Relaxed structures: amorphous SiO2/HfO2 with an oxide layer of 75% Yb and 25% B

Each slab has the added oxide between SiO2 below and HfO2 above. Learned potentials melted, quenched and relaxed it. DFT then relaxed only its middle, for up to 12 steps.

A slab (B2Hf24O108Si24Yb6), relaxed in r2SCAN:
164
Lattice="10.5 0 0 0 10.5 0 0 0 29" pbc="T T F"
O 1.267 0.123 5.315
O 0.49 7.967 5.42
O 6.557 0.323 5.509
O 2.345 2.781 5.487
O 3.813 0.568 5.627
O 9.202 10.196 5.556
O 9.549 5.747 5.808
Si 2.338 1.19 5.944
O 5.148 8.707 5.916
Si 0.176 9.542 5.887
O 1.743 5.409 5.972
O 7.135 4.186 6.133
O 4.388 4.452 6.2
Si 0.481 6.482 6.205
O 7.004 6.656 6.229
Si 5.132 10.328 6.172
Si 2.765 4.144 6.342
Si 7.849 10.387 6.44
Si 8.097 5.47 6.509
Si 6.256 7.944 6.847
Si 5.749 4.013 7.024
O 7.51 8.94 7.111
O 1.971 1.234 7.528
O 0.181 9.492 7.501
O 5.652 2.505 7.577
O 7.8 0.941 7.702
O 5.297 0.058 7.798
O 0.517 6.892 7.779
O 2.685 3.723 7.912
O 8.501 5.274 8.084
O 5.387 7.601 8.178
Si 6.307 1.23 8.349
O 5.978 4.854 8.414
Si 0.326 8.301 8.569
Si 2.272 2.344 8.658
Si 5.782 6.298 9.204
O 9.396 7.753 9.268
Si 8.808 6.211 9.379
O 1.038 2.999 9.563
O 3.47 1.891 9.65
O 1.313 8.624 9.798
O 6.111 1.293 9.919
O 7.26 6.482 9.92
O 9.921 5.243 10.114
O 4.585 6.206 10.309
Si 0.76 4.367 10.454
O 2.057 5.378 10.493
Si 4.676 1.477 10.666
O 10.071 10.034 11.206
Si 3.349 5.901 11.335
Si 0.755 8.93 11.308
O 4.227 0.121 11.392
O 5.034 2.597 11.752
O 0.56 3.794 11.954
O 0.044 7.608 12.007
O 1.912 9.601 12.184
O 3.032 7.156 12.322
O 3.742 4.72 12.391
B 9.212 7.467 12.398
O 8.036 0.755 12.468
O 8.615 6.234 12.502
Si 9.08 10.07 12.501
O 6.386 4.66 12.639
O 8.449 8.563 12.644
Si 3.254 10.387 12.666
Si 5.014 3.821 12.753
O 8.757 3.805 13.313
Si 7.773 5.14 13.338
O 2.906 1.232 13.437
Si 10.42 3.995 13.403
O 3.989 9.29 13.633
Si 3.367 7.785 13.819
O 9.965 10.396 13.88
O 0.283 5.342 14.134
Yb 8.665 1.729 14.173
O 0.266 2.694 14.316
O 4.726 3.249 14.302
O 6.395 1.509 14.565
O 4.382 6.849 14.615
O 2.023 8.026 14.773
B 5.268 2.139 14.946
Yb 2.338 2.596 14.919
O 7.483 5.494 14.864
O 6.733 8.771 15.258
Yb 0.711 9.74 15.471
Yb 1.036 6.342 15.725
Yb 6.142 6.838 15.677
O 10.034 8.015 15.926
O 8.329 0.794 16.041
O 2.519 4.569 15.963
Hf 6.458 10.43 16.026
O 1.952 0.95 16.135
O 4.633 1.619 16.07
O 4.86 9.659 17.397
O 10.16 6.125 17.546
O 4.822 6.471 17.507
O 7.522 6.527 17.542
Hf 3.346 0.853 17.607
O 10.139 2.724 17.609
Hf 9.069 8.039 17.63
O 10.127 9.963 17.575
O 7.495 2.73 17.723
Hf 3.373 4.741 17.74
O 2.246 6.524 17.689
O 2.269 9.525 17.662
O 7.504 9.731 17.738
O 2.689 2.796 17.923
Yb 8.857 4.479 17.943
Hf 8.899 1.12 17.978
Hf 3.601 8.057 18.119
O 5.122 4.325 18.734
O 5.108 1.136 18.927
Hf 6.298 6.366 19.142
Hf 0.995 2.762 19.158
Hf 6.245 2.768 19.225
Hf 0.874 6.248 19.242
O 10.306 8.031 19.237
Hf 0.92 9.809 19.213
Hf 6.196 9.792 19.236
O 2.363 0.882 19.533
O 10.35 1.065 19.506
O 10.364 4.476 19.487
O 5.043 8.08 19.495
O 2.371 4.705 19.567
O 7.591 0.99 19.673
O 7.512 4.648 19.651
O 2.336 8.043 19.721
O 7.548 8.021 19.658
O 1.19 2.796 21.296
O 6.437 2.802 21.301
O 1.182 6.3 21.3
O 6.434 6.296 21.287
O 1.184 9.791 21.302
O 6.437 9.792 21.295
O 3.715 2.794 21.495
O 8.963 2.799 21.49
O 3.708 6.296 21.488
O 8.961 6.299 21.499
O 3.712 9.794 21.489
O 8.962 9.8 21.503
Hf 2.599 1.044 21.781
Hf 7.85 1.048 21.785
Hf 2.598 4.545 21.779
Hf 7.847 4.549 21.78
Hf 2.594 8.046 21.784
Hf 7.849 8.047 21.78
Hf 5.183 2.796 22.884
Hf 10.434 2.798 22.879
Hf 5.184 6.295 22.871
Hf 10.432 6.297 22.887
Hf 5.183 9.793 22.877
Hf 10.435 9.797 22.889
O 6.476 8.042 23.248
O 1.228 1.047 23.252
O 4.037 1.044 23.308
O 6.476 1.045 23.253
O 9.288 1.054 23.313
O 1.227 4.549 23.252
O 4.036 4.547 23.305
O 9.285 4.546 23.309
O 6.477 4.552 23.252
O 1.226 8.048 23.262
O 4.036 8.045 23.304
O 9.284 8.048 23.314

A slab (B2Hf24O108Si24Yb6), relaxed in r2SCAN:
164
Lattice="10.5 0 0 0 10.5 0 0 0 29" pbc="T T F"
O 7.506 3.908 5.087
O 5.923 6.235 5.277
O 10.264 2.8 5.364
Si 6.281 4.722 5.848
Si 8.931 3.667 5.873
O 4.933 3.802 5.92
O 3.517 6.931 5.905
O 5.306 8.948 5.918
O 1.143 0.468 5.994
O 2.437 2.69 6.001
Si 5.055 7.336 6.142
O 4.754 1.205 6.212
O 9.44 5.187 6.183
Si 0.943 2.064 6.279
O 1.452 8.335 6.4
Si 3.985 2.627 6.549
O 1.377 5.684 6.725
Si 2.263 7.018 6.909
Si 4.836 10.209 6.877
Si 1.723 9.815 6.979
O 8.547 2.899 7.256
O 6.855 5.044 7.337
O 3.308 9.922 7.304
Si 10.419 5.594 7.404
O 5.298 7.05 7.729
O 0.447 2.175 7.849
O 3.798 2.827 8.153
O 10.167 6.987 8.181
O 5.816 10.239 8.183
Si 6.586 6.3 8.322
Si 9.658 3 8.434
O 7.691 7.498 8.386
O 1.031 9.946 8.401
O 2.628 7.058 8.489
O 10.247 4.505 8.586
Si 9.048 7.472 9.25
Si 3.723 2.541 9.712
O 6.414 5.562 9.733
O 9.489 8.919 9.748
Si 5.959 0.322 9.8
Si 0.523 9.399 9.814
O 9.273 2.595 9.898
O 4.802 1.431 9.999
Si 2.586 7.121 10.072
O 2.306 1.97 10.267
O 7.273 1.006 10.383
O 1.465 8.224 10.428
O 4.117 7.387 10.534
O 4.027 3.884 10.559
O 8.758 6.548 10.59
O 2.168 5.74 10.847
O 0.545 0.106 10.861
Si 7.308 5.86 11.03
O 5.515 9.77 11.022
Si 1.873 0.85 11.345
Yb 8.221 2.483 11.57
Si 3.238 4.792 11.629
O 3.05 10.323 11.697
O 7.744 4.564 11.838
O 6.48 6.986 11.856
Si 4.87 7.1 11.962
Si 4.479 9.825 12.267
O 10.377 3.81 12.423
O 4.298 5.672 12.475
O 1.38 1.543 12.711
O 2.542 3.891 12.768
O 4.391 8.326 12.874
Si 1.165 3.104 13.02
Yb 9.4 5.712 13.153
O 4.744 0.174 13.651
O 10.259 7.522 13.673
O 6.624 2.586 13.857
O 8.882 3.107 14.4
O 7.81 5.923 14.401
O 0.99 2.932 14.661
B 7.536 3.035 14.727
B 4.025 0.118 14.837
O 5.421 6.801 14.972
O 3.369 1.312 15.164
O 10.347 5.238 15.203
Si 10.146 3.657 15.296
Yb 5.029 2.754 15.435
O 2.211 7.05 15.423
Si 6.998 6.795 15.463
Hf 0.337 7.596 15.462
O 7.513 8.309 15.701
O 3.989 9.619 15.756
O 7.14 3.324 16.023
O 0.723 9.544 16.018
Yb 1.422 1.148 16.059
Hf 3.918 6.467 16.086
O 4.098 4.47 16.198
O 10.177 2.857 16.713
O 7.023 6.053 16.959
O 9.854 7.724 17.404
O 5.005 2.204 17.5
Yb 7.724 9.18 17.543
O 2.171 2.693 17.732
O 4.677 7.515 17.696
O 2.181 0.166 17.808
Hf 7.515 4.249 17.808
Hf 3.969 9.447 17.753
O 9.398 0.019 17.882
O 9.381 5.042 17.935
O 2.179 5.308 17.873
O 5.837 10.201 17.921
Hf 0.591 4.014 18.202
Hf 0.558 9.233 18.206
Hf 3.869 3.91 18.261
O 2.382 8.226 18.325
O 5.698 4.547 18.492
O 7.602 2.437 18.813
O 7.643 7.84 19.148
Hf 5.721 1.279 19.225
Yb 5.899 6.519 19.272
Hf 9.221 6.643 19.288
Hf 9.129 1.25 19.428
Hf 2.221 1.409 19.429
O 0.319 2.524 19.477
Hf 2.074 6.607 19.452
O 0.354 7.814 19.711
O 3.959 10.487 19.691
O 3.906 2.547 19.753
O 7.669 5.295 19.81
O 3.821 5.515 19.82
O 0.548 0.035 19.867
O 7.467 0.166 19.904
O 0.53 5.271 19.855
O 2.227 1.236 21.499
O 5.727 1.24 21.499
O 9.228 1.235 21.5
O 2.225 6.484 21.483
O 5.723 6.488 21.482
O 9.229 6.484 21.486
O 2.226 3.954 21.683
O 5.728 3.959 21.686
O 9.23 3.954 21.681
O 2.226 9.209 21.69
O 5.728 9.213 21.693
O 9.226 9.209 21.69
Hf 0.479 5.071 21.965
Hf 3.977 5.07 21.964
Hf 7.48 5.071 21.962
Hf 0.477 10.323 21.981
Hf 3.977 10.323 21.981
Hf 7.478 10.324 21.983
Hf 2.227 2.486 23.081
Hf 5.729 2.488 23.08
Hf 9.229 2.488 23.08
Hf 2.226 7.73 23.072
Hf 5.726 7.731 23.072
Hf 9.226 7.732 23.073
O 0.48 6.435 23.441
O 3.975 6.433 23.44
O 7.475 6.436 23.436
O 0.48 1.189 23.457
O 3.978 1.189 23.456
O 7.478 1.191 23.458
O 0.477 3.633 23.499
O 3.976 3.631 23.497
O 7.48 3.633 23.495
O 0.475 8.876 23.503
O 3.975 8.875 23.501
O 7.477 8.877 23.505

A slab (B2Hf24O108Si24Yb6), relaxed in r2SCAN:
164
Lattice="10.5 0 0 0 10.5 0 0 0 29" pbc="T T F"
O 0.204 5.249 5.335
O 2.096 7.242 5.469
O 9.776 2.42 5.59
O 7.091 1.838 5.736
O 10 7.893 5.691
O 7.37 8.236 5.674
O 4.869 7.239 5.805
O 8.949 10.359 5.799
Si 0.604 6.722 5.956
Si 8.625 1.405 6.222
Si 10.411 3.842 6.172
O 4.255 3.054 6.34
Si 3.409 7.758 6.313
Si 8.78 8.806 6.272
O 3.461 9.398 6.338
Si 6.324 7.329 6.526
Si 5.748 2.313 6.623
O 7.015 5.874 6.715
O 1.421 3.504 6.755
O 5.224 0.851 7.145
O 9.135 4.276 7.085
O 2.651 1.291 7.331
Si 2.862 2.906 7.262
Si 3.783 0.12 7.369
O 6.499 3.457 7.495
Si 7.624 4.631 7.539
O 0.657 6.54 7.573
O 3.221 7.095 7.792
O 8.755 1.414 7.865
O 8.639 8.682 7.921
O 6.136 8.044 7.99
Si 1.826 6.92 8.615
O 3.176 3.6 8.72
O 3.758 9.966 8.83
Si 7.291 8.768 8.88
O 7.843 4.937 9.103
O 7.026 10.352 9.128
Si 8.021 1.113 9.272
O 1.672 8.351 9.392
O 1.813 5.622 9.711
O 7.211 2.396 9.829
Si 2.639 9.59 9.942
Si 2.613 4.191 10.097
O 9.264 0.696 10.19
O 1.885 0.489 10.271
Si 7.497 3.918 10.357
O 7.491 8.145 10.364
O 1.447 3.178 10.718
O 6.162 4.544 10.986
O 9.66 6.883 11.052
Yb 10.391 5.035 11.199
O 8.75 3.891 11.326
O 3.653 4.483 11.28
O 3.371 9.077 11.265
Si 1.682 1.59 11.476
O 4.823 6.89 11.52
Si 8.554 7.896 11.6
Si 9.404 0.366 11.757
Si 5.013 5.288 11.822
O 9.374 9.27 11.991
O 0.302 1.075 12.176
O 2.925 1.807 12.427
Si 3.967 8.048 12.352
O 8.114 0.981 12.492
O 7.916 7.335 13.028
O 0.19 5.321 13.221
O 2.748 7.343 13.156
O 5.212 5.08 13.415
O 4.944 8.735 13.429
Yb 4.059 3.058 13.741
O 5.853 1.689 13.793
Si 7.393 1.253 13.919
O 0.46 2.811 14.088
Si 0.946 4.344 14.281
O 2.507 4.392 14.257
Yb 6.049 7.002 14.441
Yb 9.539 6.781 14.508
B 2.524 7.203 14.533
O 8.465 2.206 14.713
O 7.322 10.429 14.841
O 1.193 7.6 14.898
Si 10.04 1.899 15.038
Yb 4.861 10.365 15.065
O 0.042 0.391 15.19
O 3.472 6.761 15.384
O 3.844 1.991 15.541
O 0.152 4.873 15.659
O 7.827 6.213 15.66
O 9.402 8.506 15.793
O 6.062 8.627 15.758
O 2.882 9.647 15.837
Hf 0.879 9.269 16.08
O 10.116 2.605 16.527
Hf 7.746 9.363 16.506
B 0.179 3.973 16.782
O 4.83 0.406 17.35
Hf 3.551 2.308 17.428
O 1.535 3.871 17.368
O 4.278 4.202 17.498
Yb 3.259 6.094 17.505
O 7.615 0.719 17.576
O 1.835 7.96 17.555
O 2.154 0.797 17.741
O 7.127 4.101 17.655
Hf 8.132 5.989 17.696
O 4.452 7.826 17.713
O 7.24 7.798 17.789
O 9.722 4.429 17.857
Hf 3.399 9.485 17.942
Hf 8.394 2.544 17.992
O 10.44 9.704 18.103
O 9.696 6.892 18.451
O 4.801 2.313 19.085
Hf 5.654 4.223 19.116
Hf 0.661 7.84 19.146
Hf 6.037 0.584 19.151
Hf 0.807 0.712 19.17
O 9.987 2.272 19.202
Hf 0.757 4.051 19.247
Hf 5.818 7.747 19.224
O 4.673 5.957 19.31
O 1.683 5.932 19.482
O 4.695 9.55 19.506
O 7.194 5.894 19.575
O 7.275 2.404 19.651
O 1.997 2.532 19.663
O 1.978 9.503 19.687
O 7.19 9.491 19.728
O 0.77 0.71 21.292
O 6.019 0.709 21.293
O 0.77 4.208 21.29
O 6.019 4.209 21.295
O 0.769 7.714 21.291
O 6.019 7.708 21.291
O 3.298 0.713 21.487
O 8.548 0.706 21.492
O 3.298 4.212 21.488
O 8.546 4.205 21.488
O 3.297 7.714 21.484
O 8.547 7.71 21.49
Hf 2.184 2.462 21.775
Hf 7.432 2.456 21.778
Hf 2.183 5.964 21.772
Hf 7.433 5.958 21.777
Hf 2.18 9.463 21.773
Hf 7.433 9.459 21.778
Hf 4.767 0.71 22.878
Hf 10.02 0.708 22.88
Hf 4.769 4.211 22.88
Hf 10.02 4.207 22.875
Hf 4.767 7.712 22.875
Hf 10.02 7.711 22.878
O 0.815 2.462 23.248
O 0.816 5.963 23.245
O 0.811 9.463 23.247
O 6.058 9.459 23.246
O 3.622 2.463 23.304
O 6.064 2.459 23.252
O 8.873 2.459 23.305
O 3.623 5.963 23.299
O 6.066 5.963 23.251
O 8.875 5.957 23.3
O 3.616 9.463 23.303
O 8.868 9.459 23.311

A slab (B2Hf24O108Si24Yb6), relaxed in r2SCAN:
164
Lattice="10.5 0 0 0 10.5 0 0 0 29" pbc="T T F"
O 7.592 0.254 5.286
O 5.003 0.852 5.276
O 8.409 8.034 5.291
O 10.147 10.115 5.512
O 2.281 0.068 5.562
O 4.732 4.597 5.726
O 7.334 5.437 5.663
O 6.743 2.852 5.831
Si 8.635 9.6 5.813
Si 6.46 1.243 5.946
O 3.147 2.494 6.029
O 2.041 4.934 5.999
Si 3.574 0.929 6.074
O 9.927 5.965 6.096
Si 8.407 6.592 6.122
Si 6.264 4.363 6.281
Si 3.355 4.049 6.414
Si 0.918 10.482 6.46
Si 0.693 5.272 6.867
O 0.814 1.424 7.183
O 8.428 9.501 7.423
O 6.341 0.931 7.539
O 0.218 3.897 7.532
O 3.861 0.274 7.55
O 7.872 6.981 7.614
O 5.873 8.886 7.729
O 0.94 9.397 7.664
O 6.105 4.55 7.913
O 3.555 4.084 8.04
O 1.153 6.205 8.095
Si 7.405 8.448 8.118
Si 5.293 10.36 8.191
Si 0.314 2.493 8.273
Si 1.095 7.904 8.523
O 9.287 2.164 8.666
Si 4.897 4.13 8.953
O 2.442 8.146 9.43
O 10.279 8.012 9.496
O 1.3 2.535 9.55
O 5.13 2.616 9.613
O 5.297 0.06 9.771
O 7.376 8.457 9.762
O 9.554 0.029 10.144
Si 8.973 1.544 10.151
O 4.607 4.962 10.264
Si 5.829 1.399 10.52
O 7.417 1.641 10.487
Si 9.972 9.079 10.691
Si 2.461 8.314 11.055
Si 0.978 2.503 11.155
O 9.863 2.376 11.255
Si 7.26 8.577 11.415
O 0.997 9.161 11.365
Yb 3.928 3.445 11.506
O 1.836 1.254 11.732
O 1.727 3.774 11.813
O 2.452 6.957 11.841
O 8.895 8.58 11.781
O 3.234 9.527 11.822
O 5.078 1.66 11.937
O 6.479 9.866 11.962
O 6.655 7.32 12.253
Si 1.605 10.381 12.604
Yb 2.042 5.447 13.142
O 4.185 4.546 13.155
Yb 4.836 10.381 13.221
O 0.153 10.373 13.279
O 8.276 6.119 13.882
Si 6.973 7.085 13.861
O 2.626 10.478 13.93
O 0.449 6.054 14.303
O 5.691 6.302 14.514
Si 4.58 5.112 14.65
O 7.43 8.502 14.57
Yb 9.697 9.144 14.721
O 3.058 5.59 15.04
Si 9.442 5.873 14.999
O 5.002 9.239 14.981
O 6.026 1.313 15.265
O 1.35 8.952 15.322
B 2.228 10.018 15.262
O 5.1 3.86 15.54
O 9.329 4.461 15.678
O 9.537 7.269 15.899
O 8.758 10.479 15.957
B 4.458 8.761 16.145
Hf 6.809 10.039 16.119
O 2.854 0.167 16.235
Yb 1.496 6.844 16.164
Si 5.865 2.596 16.298
O 3.615 7.73 16.315
O 7.035 3.176 17.256
O 5.064 9.327 17.304
O 4.771 2.191 17.494
O 7.031 0.762 17.701
Yb 9.042 4.032 17.728
O 0.022 5.947 17.718
O 7.627 8.863 17.776
O 9.904 2.017 17.9
O 2.493 5.702 17.862
O 10.263 9.093 17.871
O 7.803 5.816 17.965
Hf 9.066 0.26 18.107
O 2.367 2.258 18.072
O 4.952 5.601 18.077
Hf 3.496 0.482 18.171
Hf 9.072 7.376 18.236
Hf 3.701 3.932 18.338
O 2.627 9.072 18.275
Hf 3.799 7.315 18.391
Hf 6.459 2.13 19.279
Hf 6.491 5.582 19.422
Hf 6.437 9.275 19.442
O 5.137 0.397 19.468
Hf 0.889 2.154 19.456
O 10.494 3.966 19.476
Hf 1.087 5.652 19.468
Hf 1.059 9.143 19.517
O 5.181 3.673 19.616
O 5.327 7.601 19.576
O 10.435 0.338 19.685
O 7.692 3.815 19.807
O 10.466 7.393 19.768
O 7.809 0.377 19.909
O 2.409 0.464 19.891
O 2.52 4.04 19.92
O 2.523 7.252 19.949
O 7.793 7.438 19.926
O 1.341 2.148 21.545
O 1.338 5.652 21.549
O 1.337 9.143 21.545
O 6.59 2.151 21.556
O 6.586 5.654 21.562
O 6.584 9.147 21.558
O 3.87 2.147 21.746
O 3.869 5.647 21.743
O 9.117 2.149 21.75
O 9.115 5.649 21.75
O 3.866 9.145 21.752
O 9.113 9.145 21.754
Hf 2.756 0.396 22.029
Hf 8.005 0.397 22.04
Hf 2.754 3.897 22.028
Hf 8.002 3.898 22.043
Hf 2.751 7.395 22.031
Hf 7.999 7.397 22.045
Hf 0.095 2.145 23.134
Hf 5.34 2.146 23.14
Hf 0.089 5.646 23.136
Hf 5.334 5.646 23.143
Hf 0.093 9.143 23.135
Hf 5.338 9.145 23.143
O 1.388 0.394 23.499
O 6.635 0.399 23.511
O 1.388 3.893 23.502
O 6.634 3.894 23.517
O 1.388 7.399 23.509
O 6.634 7.401 23.523
O 4.193 0.398 23.562
O 9.448 0.397 23.563
O 4.191 3.899 23.56
O 9.447 3.899 23.564
O 4.191 7.393 23.562
O 9.445 7.394 23.567

A slab (B2Hf24O108Si24Yb6), relaxed in r2SCAN:
164
Lattice="10.5 0 0 0 10.5 0 0 0 29" pbc="T T F"
O 1.678 7.81 5.145
O 2.26 10.498 5.378
O 1.025 2.388 5.588
O 1.518 5.007 5.643
O 9.948 6.637 5.61
O 4.038 8.484 5.797
O 7.526 5.428 5.916
Si 1.042 6.544 5.927
Si 2.509 8.99 5.903
O 3.497 2.172 6.243
Si 2.102 1.363 6.253
O 5.747 3.474 6.318
O 9.637 4.157 6.336
O 5.216 6.1 6.278
O 5.687 0.768 6.403
Si 0.705 3.779 6.362
Si 9.001 5.64 6.465
Si 6.244 4.941 6.764
Si 4.938 7.596 6.806
Si 4.978 2.168 6.857
O 6.199 8.6 7.078
O 1.365 6.654 7.526
O 2.074 9.091 7.456
Si 6.011 10.142 7.544
O 1.629 1.094 7.801
O 0.963 3.523 7.965
O 8.922 6.267 7.957
O 7.383 0.137 8.212
O 4.189 7.248 8.174
O 9.574 1.588 8.261
O 6.573 4.87 8.371
O 4.911 2.234 8.501
Si 1.471 7.997 8.451
Si 0.591 2.062 8.605
O 4.709 10.22 8.57
O 10.448 8.305 8.878
Si 8.236 1.189 9.08
O 7.477 2.582 9.188
Si 9.446 7.081 9.24
Si 4.624 1.045 9.574
Si 6.915 3.974 9.67
Si 3.801 7.111 9.745
O 2.32 7.771 9.809
O 0.759 1.914 10.174
O 10.231 5.986 10.177
O 8.274 7.727 10.177
O 3.261 1.371 10.347
O 3.756 5.58 10.273
O 8.648 0.631 10.526
O 5.585 3.705 10.537
O 7.99 4.72 10.606
O 5.734 0.879 10.732
O 4.59 7.947 10.937
Si 1.872 1.256 11.163
Si 4.686 4.753 11.338
Si 9.322 5.267 11.318
O 1.656 10.265 11.644
Si 8.343 7.92 11.811
O 5.768 5.813 11.934
O 10.084 4.029 11.988
Si 8.689 0.329 12.106
O 9.145 9.261 12.228
Si 5.456 7.351 12.258
Si 5.685 0.851 12.384
O 1.66 2.297 12.418
O 8.969 6.496 12.367
O 6.848 8.123 12.386
O 3.873 4.103 12.556
Yb 3.001 9.056 12.663
O 7.24 0.547 12.777
O 9.723 1.396 12.841
Si 0.16 2.779 12.823
O 4.601 10.278 12.86
O 5.315 2.278 13.036
B 4.47 3.252 13.517
O 4.44 7.48 13.482
O 0.189 3.205 14.367
O 2.194 8.462 14.486
O 4.299 3.479 14.822
O 7.294 4.408 14.766
O 9.905 9.635 15.065
B 8.271 5.058 15.188
Yb 10.394 1.208 15.407
Yb 3.614 7.109 15.502
O 9.245 5.648 15.75
Hf 0.822 8.799 15.911
Yb 0.653 4.453 16.032
Yb 5.757 3.981 16.233
O 1.779 6.259 16.158
O 1.594 0.043 16.326
O 8.669 1.761 16.288
O 5.178 6.003 16.287
O 0.907 2.582 16.903
O 3.479 7.74 17.707
O 0.161 7.933 17.703
O 6.572 2.569 17.836
Hf 1.871 1.196 18.041
O 3.604 2.476 17.965
O 6.926 5.105 17.951
O 0.115 5.168 18.023
O 6.921 7.691 18.001
O 10.3 0.296 18.127
Hf 8.437 1.209 18.098
O 3.612 10.472 18.064
O 6.812 10.486 18.088
O 3.444 5.223 18.212
Yb 8.725 6.521 18.181
Hf 1.805 6.512 18.326
Hf 5.282 6.513 18.302
Hf 5.159 1.239 18.546
O 8.8 2.792 19.29
O 1.589 2.728 19.541
Hf 6.94 3.876 19.541
Hf 3.462 9.099 19.521
Hf 6.992 9.054 19.539
Hf 10.44 9.264 19.496
Hf 3.414 3.79 19.573
Hf 10.476 3.926 19.623
O 8.828 8.041 19.642
O 1.728 7.993 19.688
O 5.143 7.98 19.739
O 1.738 0.019 19.894
O 5.198 2.703 19.954
O 5.31 5.241 19.975
O 8.701 5.219 19.992
O 1.673 5.254 20.038
O 8.627 10.499 20.004
O 5.197 10.459 20.081
O 3.458 9.338 21.646
O 6.955 9.34 21.646
O 10.458 9.343 21.645
O 3.456 4.088 21.657
O 6.958 4.088 21.658
O 10.459 4.089 21.66
O 3.457 1.364 21.841
O 6.957 1.364 21.844
O 10.457 1.369 21.842
O 6.959 6.612 21.85
O 10.458 6.615 21.84
O 3.458 6.612 21.852
Hf 1.707 0.249 22.128
Hf 5.206 0.248 22.126
Hf 8.707 0.251 22.127
Hf 1.707 5.497 22.141
Hf 5.208 5.498 22.142
Hf 8.708 5.497 22.142
Hf 3.458 2.83 23.236
Hf 6.957 2.83 23.238
Hf 10.458 2.831 23.24
Hf 3.458 8.086 23.233
Hf 6.959 8.087 23.233
Hf 10.458 8.085 23.227
O 1.709 4.123 23.613
O 5.206 4.123 23.611
O 8.706 4.123 23.614
O 1.706 9.376 23.599
O 5.205 9.377 23.6
O 8.704 9.376 23.596
O 1.707 1.681 23.659
O 5.206 1.681 23.657
O 8.707 1.681 23.661
O 1.703 6.936 23.662
O 5.208 6.936 23.665
O 8.711 6.937 23.662

A slab (B2Hf24O108Si24Yb6), relaxed in r2SCAN:
164
Lattice="10.5 0 0 0 10.5 0 0 0 29" pbc="T T F"
O 5.72 2.302 5.228
O 0.426 2.668 5.163
O 3.056 2.138 5.285
O 8.345 2.953 5.316
O 6.562 4.777 5.794
Si 6.883 3.196 5.923
Si 9.728 3.36 6.024
Si 4.426 1.811 6.076
Si 1.737 2.535 6.119
O 10.031 4.957 6.149
O 4.343 6.039 6.118
O 3.531 8.483 6.196
O 1.696 6.511 6.297
O 4.562 0.267 6.453
Si 3.181 6.99 6.698
Si 5.746 5.693 6.843
O 1.871 3.975 6.887
Si 0.891 5.282 6.989
O 1.403 1.349 7.195
O 6.633 6.939 7.331
Si 4.098 9.515 7.319
O 4.299 2.592 7.499
O 6.863 2.815 7.518
O 9.836 2.84 7.578
O 9.449 0.381 8.053
Si 0.095 1.511 8.151
O 5.412 4.876 8.204
O 5.341 8.984 8.208
Si 5.512 3.273 8.318
O 3.284 7.019 8.333
O 7.892 8.933 8.38
O 0.522 5.616 8.527
Si 6.588 8.017 8.535
O 2.936 9.624 8.471
Si 8.575 10.159 9.196
Si 2.764 8.215 9.316
O 0.709 1.544 9.651
O 1.321 7.701 9.834
O 5.702 3.068 9.898
Si 0.383 6.394 9.915
O 6.469 7.153 9.89
O 7.545 0.554 10.085
O 9.66 9.598 10.258
O 9.456 6.982 10.372
O 3.111 0.584 10.716
O 3.583 8.449 10.655
Si 1.817 1.533 10.822
O 2.304 3.095 10.96
O 0.628 5.271 11.12
Si 9.299 8.383 11.24
O 5.567 9.908 11.267
Si 6.312 3.218 11.416
Si 3.96 9.832 11.398
Si 6.753 7.146 11.491
Si 6.806 0.431 11.564
O 7.719 8.474 11.629
O 7.87 3.503 11.653
Si 1.767 4.339 11.823
O 5.953 1.757 12.012
O 3.003 5.305 12.134
O 5.242 6.943 12.117
O 1.06 1.188 12.234
O 5.375 4.267 12.284
O 7.626 6.099 12.313
O 10.321 8.428 12.464
Si 4.534 5.581 12.611
O 7.833 0.241 12.792
Yb 9.032 4.795 12.868
O 3.543 9.736 12.925
O 0.861 3.655 13.079
Si 0.922 2.043 13.591
O 2.328 7.347 13.967
O 4.307 5.892 14.242
O 10.259 6.194 14.249
Hf 0.424 8.008 14.235
O 10.169 1.585 14.521
Yb 3.674 0.254 14.599
O 2.2 1.851 14.608
B 3.352 6.876 14.636
Yb 8.14 0.467 14.751
O 8.59 4.243 14.946
O 5.774 0.649 15.018
O 9.342 9.045 15.182
O 1.76 9.691 15.307
O 5.896 4.049 15.783
O 2.324 4.903 15.771
O 3.661 7.262 15.957
Si 7.516 3.891 16.068
Yb 0.309 5.123 16.066
Yb 0.896 1.227 16.404
Hf 4.101 5.08 16.379
O 7.591 2.277 16.494
O 0.665 7.541 16.529
Yb 5.434 1.932 16.579
Hf 2.387 8.622 16.825
O 3.591 0.163 16.947
O 9.416 0.428 16.971
O 0.313 3.131 17.038
Hf 9.612 8.895 17.148
O 3.915 3.311 17.331
O 7.775 4.807 17.412
O 7.643 9.035 17.55
O 0.971 9.702 18
O 0.449 5.334 18.219
O 6.143 0.873 18.303
O 3.834 8.502 18.287
Hf 8.142 1.018 18.407
O 4.123 5.646 18.359
O 0.914 1.385 18.871
Hf 4.343 10.473 18.857
B 1.361 0.109 19.047
Hf 0.217 3.378 18.998
O 9.404 7.625 18.96
O 8.745 2.742 19.081
O 3.793 1.719 19.345
Hf 3.85 3.619 19.327
Hf 7.467 4.852 19.32
O 6.511 6.655 19.399
Hf 7.496 8.43 19.405
Hf 4.18 7.19 19.642
Hf 0.363 6.513 19.758
O 2.241 7.008 19.848
O 8.722 10.116 19.766
O 5.734 4.128 19.947
O 2.017 4.157 19.949
O 2.291 10.119 19.907
O 5.659 9.273 19.955
O 9.358 4.953 20.061
O 0.446 3.068 21.595
O 3.948 3.068 21.591
O 7.456 3.066 21.595
O 0.446 8.319 21.584
O 3.947 8.32 21.585
O 7.451 8.315 21.587
O 0.446 0.346 21.778
O 3.95 0.346 21.781
O 7.449 0.343 21.776
O 0.444 5.593 21.787
O 3.945 5.592 21.788
O 7.448 5.592 21.787
Hf 2.193 4.479 22.077
Hf 5.696 4.48 22.078
Hf 9.196 4.475 22.081
Hf 2.196 9.732 22.065
Hf 5.698 9.729 22.068
Hf 9.197 9.726 22.064
Hf 0.446 1.811 23.174
Hf 3.949 1.815 23.173
Hf 7.449 1.808 23.174
Hf 0.445 7.067 23.17
Hf 3.944 7.068 23.171
Hf 7.447 7.065 23.173
O 2.198 3.106 23.548
O 5.696 3.106 23.548
O 2.193 8.359 23.537
O 5.693 8.36 23.543
O 9.197 8.358 23.543
O 2.196 0.664 23.593
O 5.701 0.664 23.597
O 9.195 0.659 23.594
O 9.197 3.103 23.556
O 2.193 5.918 23.601
O 5.696 5.92 23.6
O 9.194 5.916 23.604
